Relaxed crystal structures

Sc6As3Se2 (C2/m), relaxed in r2SCAN:
{"group": "C2/m", "cell": {"a": 6.622, "b": 11.439, "c": 6.659, "beta": 109.64}, "sites": [["Sc", "4i", 0.2361, 0, 0.7484], ["Sc", "8j", 0.2547, 0.3325, 0.7453], ["As", "2a", 0, 0, 0], ["Se", "4g", 0, 0.3342, 0], ["As", "4h", 0, 0.1685, 0.5]]}

Sc2AsSe (C2/m), relaxed in r2SCAN:
{"group": "C2/m", "cell": {"a": 6.715, "b": 11.573, "c": 6.709, "beta": 109.62}, "sites": [["Sc", "4i", 0.2315, 0, 0.7453], ["Sc", "8j", 0.2573, 0.3335, 0.7452], ["As", "2a", 0, 0, 0], ["Se", "4g", 0, 0.3359, 0], ["As", "4h", 0, 0.1693, 0.5], ["Se", "2d", 0, 0.5, 0.5]]}

Sc6Se5 (R3m), relaxed in r2SCAN:
{"group": "R3m", "cell": {"a": 3.745, "c": 57.967}, "sites": [["Sc", "3a", 0, 0, 0], ["Sc", "3a", 0, 0, 0.0587], ["Sc", "3a", 0, 0, 0.1166], ["Sc", "3a", 0, 0, 0.1739], ["Sc", "3a", 0, 0, 0.2313], ["Sc", "3a", 0, 0, 0.2906], ["Se", "3a", 0, 0, 0.3636], ["Se", "3a", 0, 0, 0.7544], ["Se", "3a", 0, 0, 0.4785], ["Se", "3a", 0, 0, 0.8692], ["Se", "3a", 0, 0, 0.5934]]}

Sc6Se5 (P-3m1), relaxed in r2SCAN:
{"group": "P-3m1", "cell": {"a": 3.769, "c": 18.85}, "sites": [["Se", "1a", 0, 0, 0], ["Sc", "2d", "2/3", "1/3", 0.0817], ["Se", "2d", "1/3", "2/3", 0.1734], ["Sc", "2d", "2/3", "1/3", 0.2637], ["Se", "2c", 0, 0, 0.3471], ["Sc", "2d", "1/3", "2/3", 0.4328]]}
